Relaxed structures from a DFT study of Sr in place of Zr at the 180° domain wall on (010) in polar orthorhombic (Pca21) ZrO2

They can include metastable forms and reference structures, such as a clean host or a free molecule. Learned potentials proposed many of the starting structures, and made any amorphous part.

The defect with the wall at one place (O112SrZr55, charge -2), relaxed in r2SCAN+rVV10:
168
Lattice="5.0826 5.2714 0 -5.0826 5.2714 0 0.0007 0.0002 35.3542" pbc="T T T"
O -1.227 1.377 0.228
O -3.768 6.526 0.228
O 1.314 6.526 0.228
O -1.227 6.649 0.228
Zr 0.078 2.809 1.16
Zr -2.464 5.094 1.16
Zr 2.619 5.094 1.16
Zr 0.078 8.08 1.16
O -3.106 3.303 2.126
O 1.977 3.304 2.126
O -0.565 4.599 2.126
O -0.565 9.87 2.126
O -0.554 1.959 2.892
O -3.095 5.943 2.892
O 1.988 5.943 2.892
O -0.554 7.23 2.892
Zr 0.102 0.165 3.868
Zr 0.102 5.436 3.868
Zr -2.439 7.737 3.868
Zr 2.644 7.737 3.868
O -1.16 3.862 4.822
O -3.702 4.04 4.821
O 1.381 4.04 4.822
O -1.16 9.133 4.822
O -1.172 1.226 5.224
O -1.173 6.496 5.224
O -3.714 6.676 5.224
O 1.369 6.676 5.223
Zr 0.097 2.797 6.218
Zr -2.444 5.103 6.218
Zr 2.639 5.103 6.218
Zr 0.097 8.069 6.218
O -3.13 3.321 7.178
O 1.952 3.322 7.18
O -0.591 4.578 7.181
O -0.588 9.851 7.178
O -0.605 1.934 7.897
O -3.15 5.966 7.895
O 1.935 5.967 7.895
O -0.608 7.204 7.894
Zr 0.084 0.157 8.925
Zr 0.085 5.429 8.924
Zr -2.459 7.739 8.924
Zr 2.625 7.743 8.924
O -1.166 3.852 9.863
O -3.705 4.047 9.854
O 1.375 4.048 9.858
O -1.168 9.12 9.851
O -1.197 6.488 10.248
O 3.886 6.495 10.249
O 1.346 6.677 10.25
O 1.346 1.403 10.257
Zr 0.083 2.796 11.28
Zr -2.459 5.1 11.283
Zr 2.63 5.101 11.279
Zr 0.082 8.069 11.278
O -3.14 3.309 12.206
O 1.943 3.312 12.205
O -0.606 4.574 12.227
O -0.579 9.868 12.185
O -0.626 1.93 12.939
O 1.898 5.967 12.932
O -0.648 7.181 12.916
O -3.18 5.949 12.951
Zr 0.037 0.144 13.998
Zr 0.051 5.442 13.987
Zr -2.511 7.725 13.978
Zr 2.594 7.741 13.984
O -1.231 9.132 14.752
O -1.215 3.883 14.908
O -3.75 4.011 14.9
O 1.327 4.019 14.886
O -1.22 6.543 15.312
O 3.838 6.526 15.278
O 1.319 6.666 15.298
O 1.313 1.366 15.351
Zr 0.054 2.814 16.335
Zr -2.45 5.101 16.341
Zr 2.573 5.083 16.317
Zr 0.05 8.099 16.319
O 4.392 4.572 16.997
O -0.504 4.69 17.194
O 1.918 3.309 17.304
O -3.202 3.396 17.33
O -0.726 2.118 17.974
O -2.799 5.997 18.058
O 1.963 5.961 18.052
O -0.476 7.345 18.131
Sr 0.094 0.098 18.977
Zr 0.061 5.453 19.021
Zr -2.443 7.744 19.083
Zr 2.603 7.734 19.075
O -1.163 3.927 19.986
O 1.341 4.036 20.016
O -3.638 3.891 20.165
O -1.258 9.039 20.199
O 1.332 6.593 20.447
O -1.151 6.484 20.451
O -3.639 6.723 20.535
O -1.268 1.389 20.589
Zr 0.084 2.806 21.371
Zr -2.449 5.098 21.383
Zr 2.641 5.104 21.388
Zr 0.113 8.043 21.408
O -0.578 4.593 22.401
O -0.542 9.882 22.413
O -3.112 3.326 22.484
O 1.947 3.357 22.451
O -0.512 1.988 23.223
O -3.071 5.936 23.198
O 1.99 5.944 23.187
O -0.556 7.236 23.195
Zr 0.116 0.177 24.094
Zr 0.105 5.441 24.092
Zr -2.449 7.734 24.094
Zr 2.66 7.726 24.115
O -3.725 3.901 25.114
O 1.351 3.906 25.107
O -1.184 4.006 25.099
O -1.188 9.272 25.089
O -1.151 6.517 25.543
O -3.691 6.66 25.549
O 1.385 6.651 25.542
O -1.149 1.239 25.558
Zr 0.075 2.808 26.431
Zr -2.467 5.1 26.429
Zr 2.617 5.094 26.428
Zr 0.072 8.078 26.425
O -1.821 3.311 27.445
O -4.365 4.593 27.45
O -1.821 8.582 27.444
O 0.721 4.591 27.451
O 0.685 1.968 28.216
O -1.857 5.938 28.216
O 3.223 5.936 28.218
O 0.685 7.239 28.212
Zr 0.03 0.169 29.137
Zr 0.031 5.442 29.138
Zr -2.511 7.735 29.137
Zr 2.571 7.734 29.135
O 1.308 3.872 30.137
O -1.233 4.032 30.135
O 3.849 4.031 30.136
O 1.308 9.143 30.137
O -1.253 1.401 30.553
O -3.793 6.504 30.552
O 1.289 6.505 30.552
O -1.252 6.673 30.553
Zr 0.03 2.803 31.482
Zr -2.511 5.102 31.481
Zr 2.571 5.102 31.482
Zr 0.03 8.074 31.482
O -1.86 3.31 32.471
O -4.401 4.595 32.471
O 0.681 4.595 32.471
O -1.86 8.582 32.471
O 0.683 1.968 33.242
O -1.858 5.936 33.242
O 3.224 5.936 33.242
O 0.683 7.239 33.242
Zr 0.044 0.175 34.19
Zr 0.044 5.446 34.19
Zr -2.498 7.729 34.19
Zr 2.585 7.729 34.19
O -1.195 3.892 35.137
O -3.736 4.011 35.137
O 1.346 4.011 35.137
O -1.195 9.164 35.137
